Relaxed structures from a DFT study of these cases:
- a 2-atom Ag cluster on a free monolayer of MoS2, with one top S in 16 missing
- a single Ag adatom on a free monolayer of MoS2, with one top S in 16 missing
- a 3-atom Ag cluster on a free monolayer of MoS2, with one top S in 16 missing
- a 4-atom Ag cluster on a free monolayer of MoS2, with one top S in 16 missing
- a 5-atom Ag cluster on a free monolayer of MoS2, with one top S in 16 missing
- a 6-atom Ag cluster on a free monolayer of MoS2, with one top S in 16 missing

They can include metastable forms and reference structures, such as a clean host or a free molecule. Learned potentials proposed many of the starting structures, and made any amorphous part.

A slab (Ag3Mo16S31, net moment 1 μB), relaxed in PBEsol with the first atom held:
50
Lattice="12.6927 0 0 -6.3464 10.9922 0 0 0 21.7" pbc="T T F"
S 1.587 0.916 2.052
S 4.75 0.897 2.106
S 7.926 0.894 2.112
S 11.08 0.891 2.075
S 3.159 3.643 2.09
S 6.334 3.636 2.1
S 9.503 3.64 2.1
S -0.017 3.659 2.087
S -1.609 6.405 2.097
S 1.57 6.405 2.092
S 4.735 6.373 2.076
S 7.922 6.385 2.07
S 6.338 9.14 2.075
S -3.185 9.15 2.076
S -0.008 9.155 2.106
S 3.176 9.163 2.092
Mo -0.012 1.808 3.618
Mo 3.152 1.816 3.641
Mo 4.742 4.546 3.643
Mo -1.605 4.569 3.639
Mo 1.574 4.568 3.636
Mo 7.917 4.564 3.64
Mo -3.209 7.318 3.636
Mo -0.017 7.316 3.643
Mo 3.168 7.317 3.632
Mo 6.323 7.298 3.579
Mo -4.795 10.103 3.58
Mo -1.608 10.06 3.648
Mo 4.797 10.077 3.618
Mo 6.336 1.811 3.655
Mo 9.515 1.81 3.654
Mo 1.585 10.06 3.658
S 1.536 0.881 5.178
S 4.738 0.898 5.195
S 7.927 0.898 5.204
S 11.138 0.878 5.187
S -0.015 3.644 5.172
S 3.148 3.643 5.19
S 6.336 3.645 5.194
S 9.508 3.653 5.193
S -1.613 6.405 5.182
S 1.575 6.403 5.181
S 4.754 6.412 5.162
S 7.883 6.432 5.17
S -0.016 9.141 5.197
S 3.227 9.146 5.173
S -3.259 9.158 5.162
Ag 6.434 9.273 5.778
Ag 5.258 7.417 7.314
Ag 6.369 9.44 8.467

A slab (Ag3Mo16S31, net moment 1 μB), relaxed in rev-vdW-DF2 with the first atom held:
50
Lattice="12.6927 0 0 -6.3464 10.9922 0 0 0 21.7" pbc="T T F"
S 1.587 0.916 2.052
S 4.751 0.901 2.103
S 7.926 0.899 2.108
S 11.085 0.894 2.072
S 3.159 3.645 2.087
S 6.336 3.638 2.095
S 9.505 3.643 2.096
S -0.015 3.663 2.084
S -1.605 6.408 2.092
S 1.57 6.408 2.088
S 4.736 6.378 2.065
S 7.924 6.388 2.062
S 6.341 9.144 2.063
S -3.186 9.156 2.073
S -0.008 9.157 2.102
S 3.179 9.165 2.085
Mo -0.01 1.813 3.637
Mo -3.208 7.322 3.647
Mo 3.171 7.321 3.645
Mo 6.322 7.305 3.587
Mo -4.801 10.103 3.599
Mo 4.804 10.077 3.63
Mo 3.153 1.819 3.658
Mo 6.337 1.815 3.671
Mo 9.517 1.813 3.668
Mo -1.603 4.572 3.656
Mo 1.576 4.571 3.653
Mo 4.744 4.551 3.653
Mo 7.918 4.568 3.654
Mo -0.016 7.32 3.66
Mo -1.606 10.065 3.663
Mo 1.587 10.064 3.67
S 1.539 0.885 5.215
S 4.739 0.901 5.231
S 7.93 0.9 5.238
S 11.138 0.879 5.223
S -0.013 3.649 5.21
S 3.153 3.648 5.225
S 6.336 3.652 5.227
S 9.508 3.656 5.227
S -1.615 6.409 5.217
S 1.579 6.407 5.216
S 4.759 6.417 5.191
S 7.883 6.439 5.2
S -0.014 9.146 5.232
S -3.257 9.16 5.196
S 3.228 9.15 5.204
Ag 6.422 9.263 5.845
Ag 5.255 7.382 7.444
Ag 6.404 9.447 8.583

A slab (Ag4Mo16S31, net moment 2 μB), relaxed in r2SCAN+rVV10 with the first atom held:
51
Lattice="12.6927 0 0 -6.3464 10.9922 0 0 0 21.7" pbc="T T F"
S 1.587 0.916 2.052
S 4.725 6.375 2.031
S 7.948 6.377 2.031
S -3.164 9.142 2.047
S 4.752 0.902 2.086
S 7.919 0.902 2.082
S 11.09 0.907 2.058
S 3.166 3.645 2.071
S 6.336 3.643 2.078
S 9.508 3.643 2.069
S -0.008 3.655 2.061
S -1.59 6.396 2.068
S 1.575 6.394 2.069
S 3.152 9.142 2.07
S 6.34 9.144 2.053
S -0.011 9.151 2.078
Mo 6.337 7.279 3.534
Mo -0.009 1.824 3.606
Mo 3.169 1.825 3.633
Mo 6.336 1.818 3.64
Mo 9.504 1.822 3.63
Mo -1.595 4.563 3.622
Mo 1.575 4.564 3.625
Mo 4.747 4.568 3.624
Mo 7.928 4.567 3.621
Mo -3.184 7.314 3.613
Mo -0.008 7.312 3.628
Mo 3.167 7.299 3.62
Mo -4.754 10.06 3.566
Mo -1.6 10.057 3.634
Mo 1.567 10.067 3.637
Mo 4.758 10.06 3.583
S 1.558 0.876 5.163
S 4.748 0.899 5.189
S 7.922 0.905 5.192
S 11.117 0.882 5.164
S -0.01 3.646 5.173
S 3.165 3.659 5.185
S 6.338 3.66 5.181
S 9.511 3.657 5.183
S -1.6 6.397 5.172
S 1.578 6.392 5.177
S 4.778 6.432 5.161
S 7.903 6.436 5.161
S -3.231 9.136 5.175
S -0.017 9.14 5.19
S 3.189 9.135 5.162
Ag 6.517 8.911 5.775
Ag 0.051 0.293 7.164
Ag 4.317 9.477 7.327
Ag 6.639 9.015 8.563

A slab (Ag4Mo16S31, net moment 2 μB), relaxed in r2SCAN+rVV10 with the first atom held:
51
Lattice="12.6927 0 0 -6.3464 10.9922 0 0 0 21.7" pbc="T T F"
S 1.587 0.916 2.052
S 4.733 6.404 2.035
S 7.963 6.399 2.044
S 4.775 0.913 2.081
S 7.931 0.926 2.096
S 11.09 0.947 2.055
S -0.01 3.682 2.075
S 3.172 3.684 2.064
S 6.349 3.671 2.089
S 9.518 3.672 2.09
S -1.593 6.424 2.095
S 1.569 6.424 2.083
S -3.178 9.171 2.092
S -0.011 9.174 2.099
S 3.143 9.167 2.051
S 6.341 9.166 2.066
Mo 6.35 7.298 3.539
Mo -0.003 1.842 3.611
Mo 3.185 1.85 3.602
Mo 6.346 1.842 3.648
Mo 9.516 1.846 3.645
Mo -1.59 4.59 3.647
Mo 1.582 4.588 3.632
Mo 4.755 4.596 3.628
Mo 7.936 4.593 3.64
Mo -3.186 7.336 3.647
Mo -0.007 7.339 3.649
Mo 3.172 7.341 3.62
Mo -4.777 10.078 3.613
Mo 1.585 10.083 3.646
Mo 4.734 10.09 3.564
Mo -1.592 10.09 3.657
S 1.595 0.928 5.11
S 4.748 0.939 5.196
S 7.933 0.925 5.202
S 11.126 0.885 5.184
S 0.004 3.662 5.188
S 3.169 3.667 5.184
S 6.34 3.684 5.19
S 9.516 3.677 5.203
S -1.594 6.42 5.202
S 1.592 6.42 5.185
S 4.781 6.466 5.162
S 7.899 6.459 5.18
S -3.217 9.17 5.214
S 0.001 9.169 5.208
S 3.222 9.164 5.179
Ag 6.239 8.98 5.74
Ag 12.128 0.016 7.495
Ag -4.515 9.721 7.487
Ag 1.736 1.442 7.616

A slab (Ag4Mo16S31, net moment 2 μB), relaxed in r2SCAN+rVV10 with the first atom held:
51
Lattice="12.6927 0 0 -6.3464 10.9922 0 0 0 21.7" pbc="T T F"
S 1.587 0.916 2.052
S 11.097 0.937 2.029
S 3.131 9.128 2.036
S 4.755 0.904 2.089
S 7.92 0.903 2.081
S 3.172 3.648 2.087
S 6.335 3.646 2.085
S 0 3.658 2.076
S 9.514 3.653 2.071
S -1.586 6.397 2.076
S 1.582 6.398 2.084
S 4.747 6.393 2.079
S 7.937 6.392 2.069
S -3.155 9.139 2.068
S -0.008 9.147 2.08
S 6.341 9.145 2.058
Mo 4.718 10.08 3.529
Mo -0.005 1.816 3.617
Mo 3.163 1.815 3.638
Mo 6.34 1.818 3.645
Mo 9.518 1.821 3.62
Mo -1.59 4.566 3.632
Mo 1.583 4.567 3.639
Mo 4.756 4.56 3.643
Mo 7.928 4.554 3.63
Mo -3.17 7.308 3.631
Mo -0.005 7.314 3.638
Mo 3.163 7.324 3.636
Mo 6.343 7.317 3.591
Mo -4.761 10.072 3.572
Mo -1.579 10.066 3.641
Mo 1.582 10.057 3.628
S 1.551 0.863 5.178
S 4.753 0.904 5.196
S 7.939 0.899 5.183
S 11.121 0.865 5.158
S -0.006 3.642 5.181
S 3.163 3.645 5.198
S 9.521 3.641 5.185
S 6.345 3.65 5.196
S -1.586 6.393 5.188
S 1.58 6.401 5.19
S 4.765 6.421 5.189
S 7.928 6.399 5.169
S -3.203 9.144 5.164
S 0.006 9.145 5.195
S 3.214 9.157 5.168
Ag 6.162 9.412 5.774
Ag 6.387 7.05 7.114
Ag -4.337 9 7.354
Ag 5.991 9.261 8.563

A slab (Ag4Mo16S31, net moment 2 μB), relaxed in r2SCAN+rVV10 with the first atom held:
51
Lattice="12.6927 0 0 -6.3464 10.9922 0 0 0 21.7" pbc="T T F"
S 1.587 0.916 2.052
S 4.768 0.877 2.104
S 7.934 0.878 2.116
S 11.1 0.884 2.092
S -0.008 3.623 2.11
S 3.172 3.623 2.1
S 6.352 3.618 2.116
S 9.514 3.617 2.122
S -1.588 6.36 2.111
S 1.579 6.363 2.105
S 4.743 6.356 2.095
S 7.94 6.357 2.093
S -3.133 9.094 2.052
S 0.003 9.113 2.1
S 3.155 9.107 2.093
S 6.347 9.116 2.077
Mo -4.718 10.056 3.54
Mo 3.168 1.791 3.647
Mo 6.348 7.283 3.604
Mo -1.586 10.026 3.647
Mo 4.759 10.034 3.603
Mo 0 1.784 3.655
Mo 6.347 1.788 3.672
Mo 9.521 1.784 3.674
Mo -1.59 4.534 3.672
Mo 1.583 4.534 3.663
Mo 4.758 4.521 3.66
Mo 7.93 4.539 3.675
Mo -3.177 7.287 3.655
Mo -0.003 7.282 3.663
Mo 3.16 7.277 3.66
Mo 1.573 10.037 3.66
S 1.571 0.829 5.183
S 11.13 0.825 5.218
S 4.748 0.865 5.206
S 7.931 0.869 5.224
S 0 3.612 5.216
S 3.166 3.609 5.215
S 6.343 3.62 5.225
S 9.52 3.62 5.231
S -1.593 6.372 5.215
S 1.576 6.362 5.216
S 4.765 6.375 5.186
S 7.904 6.412 5.219
S -3.218 9.124 5.184
S -0.013 9.116 5.216
S 3.183 9.118 5.186
Ag 6.621 9.279 5.776
Ag 5.813 7.177 7.28
Ag 4.396 9.603 7.286
Ag 6.728 9.335 8.565

A slab (Ag4Mo16S31), relaxed in PBEsol with the first atom held:
51
Lattice="12.6927 0 0 -6.3464 10.9922 0 0 0 21.7" pbc="T T F"
S 1.587 0.916 2.052
S 4.718 6.364 2.018
S 4.774 0.898 2.083
S 7.936 0.901 2.117
S 11.086 0.876 2.105
S 6.343 3.647 2.097
S 9.499 3.637 2.109
S -0.036 3.652 2.079
S 3.156 3.663 2.062
S -1.628 6.408 2.103
S 1.539 6.396 2.072
S 7.93 6.388 2.07
S 6.356 9.149 2.091
S -3.198 9.161 2.113
S -0.01 9.158 2.103
S 3.154 9.16 2.061
Mo 6.261 7.279 3.54
Mo 0.006 1.814 3.617
Mo 3.178 1.836 3.599
Mo -1.609 4.571 3.644
Mo 1.564 4.562 3.619
Mo 4.734 4.571 3.622
Mo 7.915 4.572 3.647
Mo -0.028 7.318 3.639
Mo 3.153 7.308 3.597
Mo 4.745 9.978 3.612
Mo -4.782 10.131 3.623
Mo -1.59 10.078 3.647
Mo 6.339 1.82 3.651
Mo 9.51 1.813 3.666
Mo -3.215 7.324 3.652
Mo 1.587 10.055 3.657
S 1.6 0.943 5.137
S 11.134 0.83 5.182
S 4.739 0.92 5.187
S 7.922 0.898 5.205
S -0.012 3.643 5.174
S 3.152 3.649 5.168
S 6.32 3.662 5.184
S 9.503 3.659 5.2
S -1.616 6.405 5.189
S 1.572 6.395 5.159
S 4.728 6.433 5.159
S 7.845 6.455 5.156
S -0.01 9.143 5.194
S 3.2 9.091 5.186
S -3.218 9.181 5.192
Ag 6.223 8.937 5.725
Ag 12.278 0.081 7.377
Ag -4.461 9.723 7.357
Ag 1.946 1.419 7.651

A slab (Ag4Mo16S31), relaxed in rev-vdW-DF2 with the first atom held:
51
Lattice="12.6927 0 0 -6.3464 10.9922 0 0 0 21.7" pbc="T T F"
S 1.587 0.916 2.052
S 4.723 6.373 2.029
S 4.77 0.902 2.087
S 7.931 0.903 2.118
S 11.085 0.878 2.099
S 6.34 3.649 2.102
S 9.498 3.64 2.109
S -0.034 3.652 2.083
S 3.157 3.663 2.071
S -1.627 6.408 2.103
S 1.541 6.396 2.079
S 7.92 6.392 2.074
S 6.352 9.149 2.08
S -3.194 9.161 2.103
S -0.012 9.157 2.104
S 3.151 9.157 2.063
Mo 0.002 1.808 3.635
Mo 3.175 1.834 3.626
Mo 1.563 4.562 3.645
Mo 4.736 4.575 3.649
Mo 3.152 7.31 3.625
Mo 6.26 7.298 3.573
Mo 4.745 9.979 3.626
Mo -4.784 10.119 3.634
Mo 6.336 1.822 3.674
Mo 9.51 1.813 3.683
Mo -1.611 4.571 3.665
Mo 7.913 4.573 3.668
Mo -3.218 7.327 3.666
Mo -0.03 7.319 3.662
Mo -1.594 10.079 3.665
Mo 1.585 10.057 3.676
S 11.133 0.828 5.217
S 1.59 0.925 5.176
S 4.737 0.918 5.23
S 7.923 0.899 5.246
S -0.017 3.638 5.213
S 3.153 3.65 5.212
S 6.322 3.663 5.229
S 9.503 3.657 5.24
S -1.621 6.407 5.229
S 1.568 6.395 5.205
S 4.728 6.438 5.207
S 7.85 6.457 5.197
S -0.013 9.146 5.235
S 3.2 9.099 5.227
S -3.224 9.179 5.224
Ag 6.236 8.977 5.801
Ag 12.319 0.078 7.573
Ag -4.441 9.642 7.552
Ag 2.092 1.387 7.74

A slab (Ag4Mo16S31, net moment 2 μB), relaxed in PBEsol with the first atom held:
51
Lattice="12.6927 0 0 -6.3464 10.9922 0 0 0 21.7" pbc="T T F"
S 1.587 0.916 2.052
S 11.093 0.94 2.025
S 3.129 9.136 2.036
S 4.751 0.908 2.082
S 7.917 0.908 2.071
S -0.003 3.665 2.066
S 3.17 3.656 2.079
S 6.331 3.657 2.078
S 9.509 3.662 2.061
S -1.595 6.408 2.07
S 1.581 6.408 2.077
S 4.754 6.406 2.091
S 7.923 6.407 2.083
S -3.166 9.149 2.078
S 6.337 9.149 2.083
S -0.013 9.155 2.071
Mo 4.706 10.092 3.529
Mo -0.006 1.824 3.603
Mo 3.16 1.825 3.624
Mo 6.338 1.826 3.625
Mo 9.514 1.831 3.603
Mo -1.593 4.574 3.614
Mo 1.579 4.575 3.622
Mo 4.751 4.564 3.634
Mo 7.926 4.557 3.618
Mo -3.172 7.314 3.628
Mo -0.01 7.321 3.622
Mo 3.16 7.332 3.629
Mo 6.337 7.325 3.615
Mo -4.764 10.088 3.58
Mo -1.578 10.074 3.63
Mo 1.575 10.063 3.614
S 11.116 0.881 5.137
S -3.196 9.152 5.15
S 1.55 0.885 5.162
S 4.753 0.915 5.172
S 7.935 0.908 5.157
S 9.521 3.645 5.161
S -0.01 3.651 5.155
S 3.154 3.651 5.175
S 6.343 3.652 5.174
S -1.584 6.396 5.166
S 1.572 6.406 5.167
S 4.746 6.411 5.18
S 7.937 6.386 5.16
S 0.005 9.15 5.173
S 3.201 9.167 5.151
Ag 6.157 9.449 5.728
Ag 6.374 7.078 6.988
Ag -4.357 9.006 7.271
Ag 6.001 9.218 8.521

A slab (Ag4Mo16S31, net moment 2 μB), relaxed in rev-vdW-DF2 with the first atom held:
51
Lattice="12.6927 0 0 -6.3464 10.9922 0 0 0 21.7" pbc="T T F"
S 1.587 0.916 2.052
S 11.095 0.932 2.033
S 3.134 9.136 2.04
S 4.754 0.906 2.087
S 7.921 0.905 2.079
S -0.001 3.661 2.074
S 3.171 3.654 2.085
S 6.334 3.652 2.081
S 9.513 3.655 2.068
S -1.59 6.402 2.074
S 1.582 6.404 2.083
S 4.75 6.4 2.079
S 7.93 6.398 2.069
S -3.162 9.147 2.07
S 6.338 9.15 2.064
S -0.009 9.151 2.078
Mo -0.005 1.818 3.627
Mo 3.162 1.821 3.647
Mo 9.517 1.825 3.632
Mo -1.592 4.57 3.64
Mo 1.581 4.571 3.649
Mo 7.927 4.556 3.638
Mo -3.175 7.314 3.64
Mo -0.008 7.318 3.647
Mo 3.166 7.33 3.647
Mo 6.34 7.324 3.609
Mo -4.766 10.078 3.591
Mo 1.578 10.061 3.64
Mo 4.719 10.079 3.555
Mo 6.34 1.822 3.651
Mo 4.755 4.565 3.654
Mo -1.58 10.07 3.651
S 1.552 0.873 5.2
S 4.753 0.91 5.216
S 7.936 0.904 5.205
S 11.119 0.872 5.182
S -0.008 3.646 5.201
S 3.161 3.65 5.219
S 9.52 3.645 5.206
S 6.344 3.652 5.216
S -1.59 6.397 5.208
S 1.579 6.405 5.21
S 4.765 6.423 5.213
S 7.925 6.399 5.189
S -3.204 9.148 5.186
S 0.003 9.147 5.218
S 3.206 9.159 5.195
Ag 6.19 9.38 5.781
Ag 6.404 7.006 7.173
Ag -4.299 8.991 7.412
Ag 6.002 9.243 8.619

A slab (Ag5Mo16S31, net moment 1 μB), relaxed in r2SCAN+rVV10 with the first atom held:
52
Lattice="12.6927 0 0 -6.3464 10.9922 0 0 0 21.7" pbc="T T F"
S 1.587 0.916 2.052
S 7.913 0.901 2.042
S 11.104 0.92 2.022
S 9.515 3.651 2.03
S -1.58 6.39 2.033
S 4.732 6.377 2.023
S 7.945 6.375 2.002
S -3.17 9.146 2.024
S -0.005 9.146 2.041
S 3.152 9.133 2.024
S 6.339 9.142 2.034
S 4.748 0.907 2.06
S 0.006 3.645 2.051
S 3.172 3.641 2.067
S 6.332 3.646 2.054
S 1.589 6.39 2.055
Mo 6.348 7.28 3.524
Mo 4.733 10.066 3.539
Mo -0.007 1.819 3.609
Mo 3.172 1.818 3.629
Mo 6.338 1.817 3.611
Mo 9.504 1.824 3.581
Mo -1.588 4.562 3.594
Mo 1.583 4.563 3.615
Mo 4.753 4.569 3.616
Mo 7.935 4.561 3.589
Mo -3.174 7.301 3.574
Mo -0.003 7.31 3.599
Mo 3.173 7.313 3.607
Mo -4.764 10.056 3.558
Mo -1.583 10.06 3.599
Mo 1.58 10.059 3.595
S 11.085 0.895 5.122
S 9.515 3.649 5.148
S -1.595 6.395 5.144
S 7.922 6.421 5.135
S -3.199 9.125 5.121
S 1.555 0.862 5.164
S 4.762 0.893 5.17
S 7.934 0.9 5.152
S -0.011 3.653 5.16
S 3.17 3.658 5.18
S 6.35 3.654 5.159
S 1.581 6.401 5.159
S 4.787 6.444 5.152
S -0.001 9.14 5.157
S 3.193 9.156 5.153
Ag 6.237 8.974 5.726
Ag -4.245 8.277 7.316
Ag 4.481 10.497 7.276
Ag -5.403 10.871 7.393
Ag 6.102 8.765 8.556

A slab (Ag5Mo16S31, net moment 1 μB), relaxed in r2SCAN+rVV10 with the first atom held:
52
Lattice="12.6927 0 0 -6.3464 10.9922 0 0 0 21.7" pbc="T T F"
S 1.587 0.916 2.052
S 4.737 6.368 2.041
S 4.761 0.894 2.091
S 7.93 0.89 2.105
S 11.09 0.87 2.083
S -0.022 3.64 2.087
S 3.162 3.639 2.074
S 6.344 3.631 2.091
S 9.505 3.635 2.097
S -1.608 6.394 2.09
S 1.559 6.391 2.076
S 7.927 6.385 2.061
S -3.172 9.14 2.06
S -0.003 9.146 2.096
S 6.35 9.137 2.054
S 3.175 9.161 2.071
Mo -0.011 1.795 3.634
Mo 3.167 1.817 3.633
Mo 4.745 4.547 3.629
Mo -1.603 4.561 3.646
Mo 1.576 4.556 3.633
Mo 7.917 4.566 3.643
Mo -3.2 7.319 3.635
Mo -0.017 7.307 3.644
Mo 3.161 7.314 3.611
Mo 6.299 7.305 3.565
Mo 4.789 10.014 3.622
Mo -4.773 10.084 3.57
Mo -1.601 10.056 3.642
Mo 6.342 1.806 3.655
Mo 9.517 1.8 3.655
Mo 1.591 10.052 3.657
S 4.746 6.418 5.149
S 11.129 0.842 5.189
S 1.562 0.874 5.18
S 4.746 0.892 5.202
S 7.931 0.889 5.215
S -0.013 3.636 5.19
S 3.161 3.645 5.192
S 6.334 3.647 5.2
S 9.507 3.649 5.205
S -1.613 6.399 5.194
S 1.58 6.395 5.183
S 7.87 6.451 5.17
S -0.015 9.135 5.204
S 3.219 9.117 5.191
S -3.249 9.156 5.173
Ag 6.332 9.029 5.848
Ag 4.588 6.826 7.529
Ag -5.526 10.972 7.482
Ag 5.817 8.996 8.572
Ag 4.372 7.261 10.069

A slab (Ag5Mo16S31, net moment 1 μB), relaxed in r2SCAN+rVV10 with the first atom held:
52
Lattice="12.6927 0 0 -6.3464 10.9922 0 0 0 21.7" pbc="T T F"
S 1.587 0.916 2.052
S 4.773 0.881 2.103
S 7.937 0.884 2.12
S 11.096 0.919 2.08
S -0.009 3.65 2.099
S 3.167 3.64 2.078
S 6.357 3.627 2.1
S 9.519 3.636 2.114
S -1.589 6.388 2.122
S 1.573 6.389 2.102
S 4.734 6.371 2.054
S 7.962 6.367 2.086
S -3.143 9.118 2.088
S 0 9.136 2.12
S 3.142 9.126 2.084
S 6.342 9.136 2.077
Mo 0.006 1.812 3.642
Mo 3.175 1.811 3.629
Mo 4.755 4.547 3.628
Mo 3.171 7.294 3.648
Mo 6.338 7.27 3.571
Mo -4.738 10.072 3.573
Mo 4.738 10.062 3.581
Mo 6.348 1.803 3.665
Mo 9.519 1.811 3.67
Mo 7.934 4.548 3.664
Mo -1.588 4.554 3.671
Mo 1.585 4.554 3.651
Mo -3.175 7.303 3.677
Mo -0.001 7.302 3.674
Mo 1.582 10.046 3.675
Mo -1.584 10.05 3.67
S 1.585 0.877 5.171
S 4.75 0.899 5.209
S 7.933 0.891 5.225
S 11.138 0.857 5.2
S 0.007 3.634 5.21
S 3.175 3.636 5.196
S 6.335 3.641 5.207
S 9.519 3.64 5.228
S -1.586 6.384 5.227
S 1.593 6.379 5.213
S 4.773 6.39 5.173
S 7.896 6.411 5.207
S -3.22 9.15 5.214
S -0.002 9.132 5.233
S 3.222 9.123 5.207
Ag 6.353 9.129 5.637
Ag 12.295 0.095 7.475
Ag 6.747 7.177 7.473
Ag 4.482 8.608 7.516
Ag -4.485 9.648 7.521

A slab (Ag5Mo16S31, net moment 1 μB), relaxed in r2SCAN+rVV10 with the first atom held:
52
Lattice="12.6927 0 0 -6.3464 10.9922 0 0 0 21.7" pbc="T T F"
S 1.587 0.916 2.052
S 7.918 0.905 2.043
S 11.105 0.924 2.026
S 9.517 3.657 2.032
S -1.579 6.396 2.038
S 4.74 6.388 2.026
S 7.947 6.383 2.013
S -3.168 9.148 2.029
S -0.002 9.149 2.044
S 3.154 9.139 2.023
S 6.342 9.145 2.039
S 4.752 0.909 2.057
S 3.172 3.649 2.061
S 0.005 3.652 2.051
S 6.336 3.651 2.053
S 1.587 6.397 2.054
Mo 6.349 7.292 3.536
Mo 4.735 10.066 3.542
Mo -0.006 1.826 3.609
Mo 3.177 1.824 3.62
Mo 6.34 1.821 3.609
Mo 9.505 1.83 3.583
Mo -1.588 4.568 3.598
Mo 1.585 4.569 3.613
Mo 4.755 4.574 3.609
Mo 7.935 4.564 3.591
Mo -3.172 7.308 3.581
Mo -0.002 7.316 3.602
Mo 3.174 7.321 3.604
Mo -4.764 10.058 3.561
Mo -1.582 10.065 3.6
Mo 1.583 10.063 3.597
S 11.089 0.897 5.119
S -1.592 6.4 5.149
S 7.923 6.421 5.14
S -3.197 9.134 5.128
S 1.566 0.873 5.155
S 4.762 0.901 5.166
S 7.934 0.905 5.152
S -0.007 3.659 5.161
S 3.174 3.662 5.173
S 6.347 3.658 5.157
S 9.515 3.653 5.151
S 1.585 6.405 5.158
S 4.783 6.445 5.152
S 0.002 9.147 5.158
S 3.202 9.156 5.153
Ag 6.189 8.979 5.758
Ag -4.296 8.116 7.289
Ag 4.676 10.715 7.357
Ag -5.186 10.783 7.364
Ag 6.147 8.841 8.605

A slab (Ag5Mo16S31, net moment 1 μB), relaxed in r2SCAN+rVV10 with the first atom held:
52
Lattice="12.6927 0 0 -6.3464 10.9922 0 0 0 21.7" pbc="T T F"
S 1.587 0.916 2.052
S 4.759 0.887 2.091
S 7.926 0.886 2.094
S 11.096 0.9 2.068
S 3.164 3.64 2.071
S 6.346 3.631 2.082
S 9.513 3.641 2.083
S -0.007 3.653 2.077
S -1.591 6.394 2.093
S 1.578 6.396 2.091
S 4.735 6.381 2.066
S 7.943 6.379 2.061
S -3.161 9.13 2.066
S -0.006 9.14 2.1
S 3.154 9.132 2.091
S 6.344 9.136 2.079
Mo 0 1.817 3.62
Mo 3.169 1.816 3.629
Mo 6.342 1.806 3.647
Mo 9.51 1.814 3.638
Mo 4.751 4.541 3.623
Mo -1.593 4.558 3.641
Mo 1.581 4.559 3.638
Mo 7.928 4.558 3.636
Mo -3.186 7.305 3.643
Mo 3.164 7.299 3.65
Mo 6.352 7.284 3.581
Mo -1.598 10.049 3.649
Mo -4.749 10.069 3.577
Mo 4.759 10.056 3.599
Mo -0.007 7.306 3.653
Mo 1.574 10.057 3.658
S 1.567 0.878 5.178
S 4.748 0.895 5.195
S 7.928 0.899 5.204
S 11.122 0.881 5.168
S -0.005 3.64 5.189
S 3.167 3.639 5.191
S 6.339 3.644 5.191
S 9.513 3.646 5.196
S -1.599 6.388 5.197
S 1.577 6.382 5.201
S 4.768 6.38 5.159
S 7.907 6.412 5.193
S -3.232 9.137 5.191
S -0.016 9.136 5.212
S 3.202 9.14 5.195
Ag 6.561 9.079 5.797
Ag -0.109 0.44 7.313
Ag 5.776 6.922 7.411
Ag 4.34 9.362 7.401
Ag 6.697 9.125 8.646

A slab (Ag5Mo16S31, net moment 1 μB), relaxed in PBEsol with the first atom held:
52
Lattice="12.6927 0 0 -6.3464 10.9922 0 0 0 21.7" pbc="T T F"
S 1.587 0.916 2.052
S 3.167 3.669 2.045
S 4.777 0.9 2.077
S 7.945 0.906 2.097
S 11.1 0.934 2.078
S -0.009 3.669 2.08
S 6.365 3.654 2.074
S 9.519 3.665 2.094
S -1.596 6.421 2.11
S 1.581 6.423 2.085
S 4.758 6.414 2.058
S 7.948 6.407 2.095
S -3.159 9.152 2.099
S -0.001 9.163 2.102
S 3.154 9.156 2.084
S 6.343 9.163 2.112
Mo 0.012 1.836 3.627
Mo 3.182 1.84 3.588
Mo 6.354 1.827 3.626
Mo 9.521 1.84 3.643
Mo -1.586 4.58 3.643
Mo 1.589 4.58 3.615
Mo 4.758 4.569 3.589
Mo 7.936 4.573 3.64
Mo 0.001 7.329 3.648
Mo 3.177 7.318 3.636
Mo 6.347 7.304 3.603
Mo -4.74 10.09 3.603
Mo -1.581 10.076 3.649
Mo 4.736 10.091 3.589
Mo -3.173 7.329 3.677
Mo 1.582 10.071 3.65
S 3.179 3.661 5.15
S 1.608 0.934 5.15
S 4.755 0.933 5.167
S 7.931 0.92 5.186
S 11.137 0.899 5.179
S 0.014 3.666 5.174
S 6.333 3.66 5.164
S 9.524 3.666 5.193
S -1.572 6.403 5.199
S 1.591 6.398 5.179
S 4.759 6.383 5.153
S 7.913 6.416 5.198
S 3.211 9.147 5.189
S -3.198 9.173 5.206
S 0.001 9.156 5.2
Ag 6.351 9.16 5.605
Ag 12.309 0.125 7.403
Ag 6.734 7.204 7.389
Ag 4.495 8.623 7.452
Ag -4.5 9.682 7.453

A slab (Ag5Mo16S31, net moment 1 μB), relaxed in rev-vdW-DF2 with the first atom held:
52
Lattice="12.6927 0 0 -6.3464 10.9922 0 0 0 21.7" pbc="T T F"
S 1.587 0.916 2.052
S 3.17 3.685 2.043
S 4.776 0.918 2.076
S 7.943 0.927 2.091
S 11.098 0.952 2.064
S -0.005 3.687 2.077
S 6.368 3.671 2.07
S 9.521 3.685 2.09
S -1.59 6.437 2.104
S 1.589 6.444 2.083
S 4.771 6.44 2.053
S 7.947 6.423 2.078
S -3.177 9.18 2.092
S -0.005 9.182 2.1
S 3.161 9.179 2.076
S 6.341 9.178 2.092
Mo 0.01 1.846 3.637
Mo 6.355 1.844 3.645
Mo 3.18 1.853 3.606
Mo 1.593 4.599 3.632
Mo 4.765 4.59 3.603
Mo 3.19 7.346 3.646
Mo 6.376 7.337 3.617
Mo -4.766 10.085 3.634
Mo 4.752 10.119 3.6
Mo 9.523 1.857 3.656
Mo -1.585 4.598 3.659
Mo 7.938 4.596 3.656
Mo -3.178 7.348 3.68
Mo 0.004 7.349 3.663
Mo -1.591 10.093 3.667
Mo 1.585 10.092 3.661
S 1.6 0.941 5.176
S 4.753 0.948 5.207
S 7.936 0.936 5.224
S 11.139 0.915 5.213
S 0.017 3.68 5.209
S 3.184 3.68 5.185
S 6.336 3.681 5.202
S 9.525 3.684 5.229
S -1.575 6.426 5.23
S 1.602 6.422 5.213
S 4.777 6.414 5.171
S 7.92 6.442 5.237
S -3.21 9.181 5.241
S 0.001 9.177 5.234
S 3.223 9.177 5.215
Ag 6.361 9.17 5.748
Ag 12.284 0.24 7.557
Ag 6.713 7.152 7.602
Ag 4.467 8.562 7.639
Ag -4.558 9.764 7.747
